Relaxed point defects in HfZrO4 (P21/c)

Each is one defect in a periodic cell, named by the atoms that it adds and removes. Nearby atoms may have rearranged, and its site needn't be the most stable one. Unless it was free, the lattice is the bulk crystal's, which may come from another functional.

One interstitial S atom (Hf12O48SZr12), relaxed in r2SCAN with the lattice free:
73
Lattice="0.0328 -9.679 -0.0185 8.1346 4.8021 -5.419 25.7495 9.5827 -5.4418" pbc="T T T"
O 32.358 8.266 -9.986
O 28.156 5.694 -8.988
O 25.24 6.163 -8.955
O 28.143 10.511 -9.047
O 25.19 11.044 -8.986
O 31.065 11.009 -8.989
Hf 26.905 2.261 -8.168
Zr 23.96 4.706 -8.162
Zr 29.854 4.734 -8.18
Hf 26.89 7.17 -8.168
Zr 29.818 9.488 -8.214
Hf 21.035 7.172 -8.147
Zr 23.923 9.599 -8.126
O 28.603 3.207 -7.396
O 22.71 3.239 -7.333
O 25.651 3.734 -7.269
O 19.73 3.767 -7.346
O 22.665 8.147 -7.279
O 25.612 8.611 -7.331
O 19.771 8.613 -7.246
O 16.673 3.461 -7.071
O 27.144 1.165 -6.454
O 18.21 0.872 -6.307
O 15.243 1.376 -6.339
O 21.118 1.355 -6.305
O 12.402 5.675 -6.301
O 18.221 5.74 -6.252
O 24.064 5.715 -6.31
O 15.266 6.206 -6.269
O 21.151 6.178 -6.298
O 26.899 6.287 -6.308
O 12.322 0.863 -6.246
O 24.144 0.868 -6.247
Zr 11.31 -2.55 -5.587
Zr 16.966 -2.477 -5.457
Hf 14.032 -0.048 -5.452
Hf 19.875 4.739 -5.459
Hf 25.682 4.788 -5.469
Hf 25.791 9.533 -5.494
Hf 19.874 -0.073 -5.425
Zr 11.032 2.293 -5.401
Zr 16.926 2.308 -5.419
Zr 22.817 2.294 -5.446
Hf 14.054 4.713 -5.411
Zr 22.795 7.178 -5.431
O 10.147 -0.472 -4.837
O 12.825 -1.55 -4.603
O 18.642 -1.528 -4.597
O 15.712 -0.995 -4.643
O 21.576 -1.015 -4.636
O 6.892 3.343 -4.565
O 12.744 3.301 -4.598
O 18.599 3.303 -4.618
O 21.466 3.726 -4.624
O 9.792 3.807 -4.587
O 15.64 3.75 -4.509
S 9.314 -1.919 -4.271
O 14.182 -3.934 -3.605
O 8.346 -3.811 -3.622
O 11.402 -3.608 -3.62
O 8.217 0.896 -3.551
O 14.14 0.896 -3.58
O 5.388 -3.415 -3.518
O 11.178 1.517 -3.453
Zr 10.054 -4.937 -2.754
Hf 12.884 -2.506 -2.735
Hf 7.013 -2.342 -2.721
Zr 9.916 0 -2.667
Hf 6.985 2.374 -2.708
O 8.698 -6.353 -1.933
O 5.75 -5.867 -1.865
O 2.823 -1.511 -1.866
O 5.727 -1.022 -1.856
